Relaxed structures from a DFT study of gaseous WO2; name: tungsten dioxide

They can include metastable forms and fragments. An ion may have rearranged or come apart. Learned potentials proposed many of the starting structures.

The cation of WO2 (2 O and 1 W atoms, charge +1, doublet), relaxed in ωB97X-D3(BJ):
3
pbc="F F F"
W -0.174 -0.576 0.327
O 1.29 0.203 0.327
O -1.116 0.373 -0.654

The anion of WO2 (2 O and 1 W atoms, charge -1, doublet), relaxed in ωB97X-D3(BJ):
3
pbc="F F F"
W 0.235 0.427 -0.348
O -1.121 -0.51 -0.868
O 0.886 0.083 1.215
